Relaxed surfaces of SbHf3Ti4Fe16 (P-43m)

Miller indices refer to the conventional cell with roughly a = 6.9 Å. A slab's termination, or an adsorbate's site, needn't be the most stable one. Unless it was free, the lattice is the bulk crystal's, which may come from another functional.

A (100) slab (64 Fe, 12 Hf, 4 Sb and 16 Ti atoms, net moment 124.4 μB), relaxed in r2SCAN:
96
Lattice="6.9299 0 0 0 13.8599 0 0 0 28.8599" pbc="T T F"
Sb 6.848 13.855 7.609
Hf 3.498 10.395 7.72
Fe 2.524 0.775 8.405
Fe 0.778 2.576 8.398
Fe 6.099 4.316 8.417
Fe 4.317 6.115 8.392
Fe 2.673 7.818 8.426
Fe 0.899 9.567 8.4
Fe 6.084 11.276 8.366
Fe 4.334 13.001 8.393
Ti 5.138 1.746 9.248
Ti 1.745 5.183 9.234
Ti 5.284 8.628 9.29
Ti 1.695 12.168 9.256
Fe 2.586 2.608 10.044
Fe 4.321 4.336 10.037
Fe 0.846 0.882 10.131
Fe 6.083 6.059 10.05
Fe 0.882 7.773 10.078
Fe 2.608 9.526 10.116
Fe 4.341 11.261 10.113
Fe 6.05 12.998 10.148
Hf 3.453 0.006 10.979
Hf 6.92 3.465 10.977
Hf 3.478 6.921 10.978
Hf 0.011 10.4 10.985
Fe 6.041 0.879 11.834
Fe 4.311 2.613 11.818
Fe 2.6 4.322 11.816
Fe 0.873 6.057 11.808
Fe 6.079 7.79 11.811
Fe 4.342 9.526 11.839
Fe 2.608 11.26 11.84
Fe 0.867 12.99 11.831
Ti 1.698 1.709 12.728
Ti 5.221 5.219 12.733
Ti 1.722 8.639 12.73
Ti 5.215 12.148 12.724
Fe 4.307 0.876 13.565
Fe 6.048 2.612 13.56
Fe 0.867 4.322 13.554
Fe 2.611 6.06 13.552
Fe 4.334 7.796 13.558
Fe 6.07 9.536 13.563
Fe 0.875 11.249 13.569
Fe 2.608 12.989 13.57
Hf 3.455 3.465 14.425
Sb 0.009 6.927 14.428
Hf 3.475 10.395 14.434
Sb 6.921 13.857 14.431
Fe 2.596 0.866 15.302
Fe 0.86 2.606 15.297
Fe 6.055 4.319 15.291
Fe 4.322 6.059 15.29
Fe 2.623 7.806 15.295
Fe 0.882 9.542 15.299
Fe 6.063 11.252 15.306
Fe 4.318 12.989 15.308
Ti 5.208 1.71 16.13
Ti 1.715 5.219 16.136
Ti 5.231 8.639 16.132
Ti 1.709 12.149 16.127
Fe 0.851 0.86 17.049
Fe 2.588 2.596 17.021
Fe 4.322 4.33 17.02
Fe 6.063 6.06 17.029
Fe 0.889 7.809 17.026
Fe 2.619 9.543 17.042
Fe 4.33 11.252 17.044
Fe 6.057 12.987 17.051
Hf 6.919 3.47 17.875
Hf 3.477 6.936 17.88
Hf 0.01 10.395 17.883
Hf 3.452 13.851 17.881
Fe 4.321 2.596 18.744
Fe 2.589 4.331 18.747
Fe 0.88 6.068 18.712
Fe 6.084 7.812 18.729
Fe 6.048 0.843 18.782
Fe 4.344 9.538 18.816
Fe 2.609 11.266 18.823
Fe 0.847 12.989 18.81
Ti 1.646 1.698 19.57
Ti 5.235 5.238 19.604
Ti 1.792 8.676 19.612
Ti 5.185 12.113 19.626
Fe 4.257 0.888 20.434
Fe 0.831 11.246 20.443
Fe 6.031 2.637 20.46
Fe 0.846 4.346 20.494
Fe 2.596 6.071 20.467
Fe 4.406 7.705 20.455
Fe 6.152 9.506 20.462
Fe 2.613 13.045 20.468
Hf 3.432 3.466 21.139
Sb 0.082 6.925 21.251

A (100) slab (32 Fe, 6 Hf, 2 Sb and 8 Ti atoms, net moment 62 μB), relaxed in r2SCAN with the first 18 atoms held:
48
Lattice="6.9299 0 0 0 6.9299 0 0 0 27.9907" pbc="T T F"
Fe 0.869 0.869 11.82
Fe 2.599 2.599 11.831
Fe 4.331 4.331 11.831
Fe 6.061 6.061 11.82
Ti 5.217 1.713 12.717
Ti 1.713 5.217 12.717
Fe 2.61 0.869 13.561
Fe 0.869 2.61 13.561
Fe 6.061 4.32 13.561
Fe 4.32 6.061 13.561
Sb 0 0 14.43
Hf 3.465 3.465 14.43
Fe 4.32 0.869 15.299
Fe 6.061 2.61 15.299
Fe 0.869 4.32 15.299
Fe 2.61 6.061 15.299
Ti 1.713 1.713 16.143
Ti 5.217 5.217 16.143
Sb 0 0 7.606
Hf 3.465 3.465 7.714
Fe 4.354 0.847 8.358
Fe 6.083 2.576 8.358
Fe 0.847 4.354 8.358
Fe 2.576 6.083 8.358
Ti 1.709 1.709 9.256
Ti 5.221 5.221 9.256
Fe 6.06 0.87 10.134
Fe 4.336 2.594 10.1
Fe 2.594 4.336 10.1
Fe 0.87 6.06 10.134
Hf 3.465 0 10.969
Hf 0 3.465 10.969
Fe 6.063 0.867 17.049
Fe 4.325 2.605 17.034
Fe 2.605 4.325 17.034
Fe 0.867 6.063 17.049
Hf 3.465 0 17.873
Hf 0 3.465 17.873
Fe 0.862 0.862 18.808
Fe 2.603 2.603 18.804
Fe 4.327 4.327 18.804
Fe 6.068 6.068 18.808
Ti 5.197 1.733 19.601
Ti 1.733 5.197 19.601
Fe 2.631 0.837 20.44
Fe 0.837 2.631 20.44
Fe 6.093 4.299 20.44
Fe 4.299 6.093 20.44

A (110) slab (48 Fe, 9 Hf, 3 Sb and 12 Ti atoms, net moment 92.6 μB), relaxed in r2SCAN with the first 24 atoms held:
72
Lattice="6.9299 0 0 0 9.8004 0 0 0 28.4764" pbc="T T F"
Fe 4.32 0 12.405
Fe 0.869 2.46 12.407
Fe 4.331 4.9 12.4
Fe 0.869 7.34 12.407
Ti 1.713 0 13.598
Fe 6.061 1.231 13.636
Hf 3.465 2.45 13.626
Fe 6.061 3.669 13.616
Fe 6.061 6.131 13.616
Hf 3.465 7.35 13.626
Fe 6.061 8.57 13.636
Ti 1.713 4.9 13.654
Fe 0.869 2.44 14.845
Fe 4.32 4.9 14.847
Fe 0.869 7.36 14.845
Fe 4.331 0 14.852
Hf 0 0 16.076
Fe 2.599 1.224 16.076
Ti 5.217 2.478 16.076
Fe 2.61 3.671 16.076
Sb 0 4.9 16.076
Fe 2.61 6.129 16.076
Ti 5.217 7.322 16.076
Fe 2.599 8.576 16.076
Fe 4.032 0 7.561
Fe 1.044 2.473 7.569
Fe 4.064 4.9 7.569
Fe 1.044 7.328 7.569
Fe 6.062 1.226 8.676
Fe 6.068 3.683 8.695
Fe 6.068 6.118 8.695
Fe 6.062 8.574 8.676
Ti 1.661 0 8.817
Hf 3.504 2.443 8.76
Ti 1.687 4.9 8.776
Hf 3.504 7.358 8.76
Fe 4.339 0 9.913
Fe 0.856 2.461 9.919
Fe 4.344 4.9 9.922
Fe 0.856 7.339 9.919
Sb 6.921 0 11.206
Fe 2.611 1.229 11.168
Ti 5.223 2.415 11.196
Fe 2.605 3.676 11.174
Hf 6.927 4.9 11.199
Fe 2.605 6.125 11.174
Ti 5.223 7.386 11.196
Fe 2.611 8.572 11.168
Fe 4.339 0 17.295
Fe 0.861 2.442 17.305
Fe 4.33 4.9 17.298
Fe 0.861 7.359 17.305
Fe 6.055 1.232 18.511
Hf 3.448 2.458 18.502
Fe 6.076 3.675 18.53
Ti 1.715 4.9 18.477
Fe 6.076 6.126 18.53
Hf 3.448 7.343 18.502
Fe 6.055 8.568 18.511
Ti 1.716 0 18.553
Fe 4.325 0 19.798
Fe 0.824 2.484 19.824
Fe 4.385 4.9 19.801
Fe 0.824 7.316 19.824
Ti 5.212 2.321 20.82
Ti 5.212 7.479 20.82
Fe 2.602 1.234 20.89
Fe 2.623 3.7 20.875
Hf 0.004 4.9 20.885
Fe 2.623 6.1 20.875
Fe 2.602 8.566 20.89
Sb 0.041 0 20.965

A (111) slab (48 Fe, 9 Hf, 3 Sb and 12 Ti atoms, net moment 95.1 μB), relaxed in r2SCAN with the first 24 atoms held:
72
Lattice="9.8004 0 0 4.9002 8.4874 0 0 0 25.5124" pbc="T T F"
Fe 3.676 2.122 11.511
Fe 6.124 2.122 11.511
Fe 8.571 2.131 11.517
Fe 11.03 2.131 11.517
Fe 4.9 4.243 11.511
Fe 9.8 4.237 11.501
Fe 6.131 6.357 11.517
Fe 8.57 6.369 11.501
Fe 11.031 6.369 11.501
Fe 13.47 6.357 11.517
Fe 7.36 8.487 11.517
Fe 12.241 8.487 11.517
Ti 0 0 12.977
Ti 7.378 4.26 13.023
Ti 12.223 4.26 13.023
Ti 9.8 8.455 13.023
Fe 4.9 2.829 13.51
Fe 9.8 2.818 13.508
Fe 7.34 7.079 13.508
Fe 12.26 7.079 13.508
Hf 2.45 1.415 14.011
Hf 7.35 1.415 14.011
Hf 4.9 5.658 14.011
Sb 9.8 5.658 14.011
Fe 1.218 0.703 7.526
Fe 8.582 0.703 7.526
Fe 4.9 7.081 7.526
Fe 3.689 0.702 7.561
Fe 6.112 0.702 7.561
Fe 2.452 2.844 7.561
Fe 7.348 2.844 7.561
Fe 3.664 4.942 7.561
Fe 6.137 4.942 7.561
Fe 8.564 4.944 7.593
Fe 11.037 4.944 7.593
Fe 9.8 7.086 7.593
Ti 4.9 2.829 8.871
Ti 9.8 2.781 8.912
Ti 7.308 7.097 8.912
Ti 12.293 7.097 8.912
Fe 2.452 1.415 9.492
Fe 7.349 1.415 9.492
Fe 4.9 5.657 9.492
Fe 9.8 5.658 9.513
Hf 4.9 0.001 10.02
Hf 2.451 4.243 10.02
Hf 7.35 4.243 10.02
Sb 0 0 10.074
Fe 4.9 1.408 15.498
Fe 9.8 1.415 15.53
Fe 3.67 3.54 15.498
Fe 6.131 3.54 15.498
Fe 8.572 3.533 15.531
Fe 11.029 3.533 15.531
Fe 7.345 5.657 15.531
Fe 12.256 5.657 15.531
Fe 6.125 7.78 15.53
Fe 8.574 7.785 15.531
Fe 11.027 7.785 15.531
Fe 13.476 7.78 15.53
Ti 9.8 5.658 16.874
Ti 2.5 1.443 16.961
Ti 7.3 1.443 16.961
Ti 4.9 5.601 16.961
Fe 0 0 17.548
Fe 4.9 0.034 17.545
Fe 2.48 4.227 17.545
Fe 7.321 4.227 17.545
Hf 9.8 2.861 17.887
Hf 7.377 7.057 17.887
Hf 12.223 7.057 17.887
Sb 4.9 2.829 17.963

A (210) slab (64 Fe, 12 Hf, 4 Sb and 16 Ti atoms, net moment 124.5 μB), relaxed in r2SCAN with the first 38 atoms held:
96
Lattice="6.9299 0 0 0 15.4958 0 0 0 28.1625" pbc="T T F"
Sb 0 3.099 11.754
Hf 3.465 10.847 11.754
Fe 0.869 0.376 12.143
Fe 2.61 4.265 12.142
Fe 4.331 8.135 12.142
Fe 6.061 12.007 12.13
Ti 5.217 5.397 12.52
Ti 1.713 13.163 12.555
Fe 4.32 2.71 12.92
Fe 2.599 6.587 12.916
Fe 0.869 10.452 12.907
Fe 6.061 14.342 12.908
Hf 3.465 0 13.303
Hf 0 7.748 13.303
Fe 6.061 1.154 13.698
Fe 0.869 5.044 13.699
Fe 2.599 8.909 13.69
Fe 4.32 12.785 13.687
Ti 1.713 2.333 14.052
Ti 5.217 10.099 14.087
Fe 6.061 3.489 14.477
Fe 4.331 7.361 14.465
Fe 2.61 11.23 14.464
Fe 0.869 15.12 14.463
Hf 3.465 4.649 14.853
Sb 0 12.397 14.853
Fe 4.331 1.937 15.241
Fe 6.061 5.809 15.229
Fe 0.869 9.674 15.243
Fe 2.61 13.563 15.242
Ti 5.217 14.695 15.619
Ti 1.713 6.964 15.654
Fe 2.599 0.388 16.015
Fe 0.869 4.254 16.007
Fe 6.061 8.144 16.007
Fe 4.32 12.008 16.019
Hf 0 1.55 16.402
Hf 3.465 9.297 16.402
Fe 0.967 1.957 7.594
Fe 6.143 13.597 7.596
Ti 1.709 14.661 8.06
Fe 6.114 0.369 8.311
Fe 4.055 4.203 8.323
Fe 0.773 12.003 8.283
Hf 3.498 1.541 8.692
Sb 6.862 9.327 8.694
Fe 6.055 2.715 9.012
Fe 4.343 14.355 9.017
Fe 0.989 6.746 9.144
Fe 2.546 10.407 9.111
Ti 5.163 11.628 9.434
Ti 1.687 3.843 9.527
Fe 0.878 1.153 9.805
Fe 6.06 5.051 9.76
Fe 4.332 8.929 9.803
Fe 2.595 12.765 9.762
Hf 3.501 6.196 10.222
Hf 6.894 13.934 10.263
Fe 4.332 3.496 10.56
Fe 6.061 7.374 10.559
Fe 0.862 11.242 10.599
Fe 2.612 15.098 10.59
Ti 5.223 0.815 11.014
Ti 1.71 8.54 10.951
Fe 0.871 5.829 11.316
Fe 2.614 1.933 11.36
Fe 6.058 9.693 11.386
Fe 4.311 13.555 11.366
Fe 2.583 2.71 16.797
Fe 4.327 6.576 16.79
Fe 6.085 10.447 16.814
Fe 0.853 14.337 16.783
Ti 1.724 11.617 17.111
Ti 5.245 3.912 17.164
Fe 4.319 1.17 17.559
Fe 2.619 5.013 17.62
Fe 6.076 12.777 17.56
Fe 0.867 8.899 17.67
Hf 3.438 13.939 17.898
Sb 0.111 6.185 18.027
Fe 6.056 15.106 18.347
Fe 0.843 3.484 18.364
Fe 2.666 7.352 18.359
Fe 4.391 11.228 18.413
Ti 5.233 8.431 18.539
Ti 1.633 0.7 18.703
Fe 4.516 5.595 18.932
Fe 6.021 1.957 19.07
Fe 2.637 9.747 19.076
Fe 0.852 13.517 19.12
Hf 3.404 2.996 19.38
Hf 0.024 10.88 19.429
Fe 4.253 0.403 19.847
Fe 2.6 12.047 19.798
Ti 5.229 13.376 20.085
Fe 2.617 14.402 20.519

A (211) slab (64 Fe, 12 Hf, 4 Sb and 16 Ti atoms, net moment 124.2 μB), relaxed in r2SCAN with the first 36 atoms held:
96
Lattice="9.8004 0 0 0 12.003 0 0 0 25.6192" pbc="T T F"
Fe 1.224 1.501 11.044
Fe 8.576 1.501 11.044
Fe 3.671 1.507 11.052
Fe 6.129 1.507 11.052
Fe 4.9 3.498 11.739
Fe 2.46 9.509 11.749
Fe 7.34 9.509 11.749
Ti 4.9 11.014 11.718
Fe 0 3.5 11.75
Sb 0 8.002 11.75
Hf 4.9 8.002 11.75
Ti 0 10.969 11.75
Fe 3.669 5.508 12.449
Fe 6.131 5.508 12.449
Fe 1.231 5.492 12.461
Fe 8.57 5.492 12.461
Hf 2.45 0 13.165
Hf 7.35 0 13.165
Fe 0 1.501 13.164
Fe 4.9 1.491 13.158
Ti 2.478 3.012 13.181
Ti 7.322 3.012 13.181
Fe 2.46 7.499 13.171
Fe 7.34 7.499 13.171
Fe 1.229 9.509 13.881
Fe 3.676 9.503 13.873
Fe 6.124 9.503 13.873
Fe 8.571 9.509 13.881
Ti 0 7.013 14.547
Hf 0 4.001 14.579
Sb 4.9 4.001 14.579
Fe 2.44 5.508 14.579
Fe 7.36 5.508 14.579
Ti 4.9 6.968 14.579
Fe 0 11.5 14.568
Fe 4.9 11.502 14.579
Fe 0 9.633 7.448
Fe 4.9 9.516 7.479
Fe 2.379 3.512 7.603
Fe 7.422 3.512 7.603
Hf 2.433 7.997 7.561
Hf 7.367 7.997 7.561
Ti 2.474 10.924 7.769
Ti 7.327 10.924 7.769
Fe 1.254 5.516 8.259
Fe 3.63 5.494 8.266
Fe 6.17 5.494 8.266
Fe 8.546 5.516 8.259
Hf 0 0.04 8.942
Sb 4.9 0.069 8.875
Fe 2.448 1.534 8.884
Fe 7.353 1.534 8.884
Ti 0 3.069 8.938
Ti 4.9 3.051 8.921
Fe 0 7.509 8.896
Fe 4.9 7.488 8.89
Fe 1.221 9.506 9.624
Fe 3.671 9.482 9.639
Fe 6.129 9.482 9.639
Fe 8.579 9.506 9.624
Fe 0 5.505 10.336
Fe 4.9 5.51 10.33
Fe 2.442 11.505 10.341
Fe 7.358 11.505 10.341
Hf 2.454 4.002 10.361
Hf 7.346 4.002 10.361
Ti 2.421 7.026 10.369
Ti 7.379 7.026 10.369
Fe 1.229 1.509 15.281
Fe 3.666 1.506 15.296
Fe 6.134 1.506 15.296
Fe 8.571 1.509 15.281
Fe 0 9.486 15.985
Fe 4.9 9.497 15.985
Ti 2.39 11.032 15.993
Ti 7.41 11.032 15.993
Fe 2.438 3.508 16.053
Fe 7.362 3.508 16.053
Hf 2.441 7.969 16.091
Hf 7.359 7.969 16.091
Fe 1.177 5.514 16.677
Fe 3.706 5.515 16.692
Fe 6.095 5.515 16.692
Fe 8.623 5.514 16.677
Ti 4.9 3.023 17.245
Hf 4.9 0.015 17.311
Ti 0 3.016 17.279
Sb 0 0.137 17.445
Fe 2.482 1.488 17.385
Fe 7.319 1.488 17.385
Fe 0 7.539 17.432
Fe 4.9 7.502 17.415
Fe 3.669 9.624 17.98
Fe 6.132 9.624 17.98
Fe 1.25 9.721 17.968
Fe 8.55 9.721 17.968
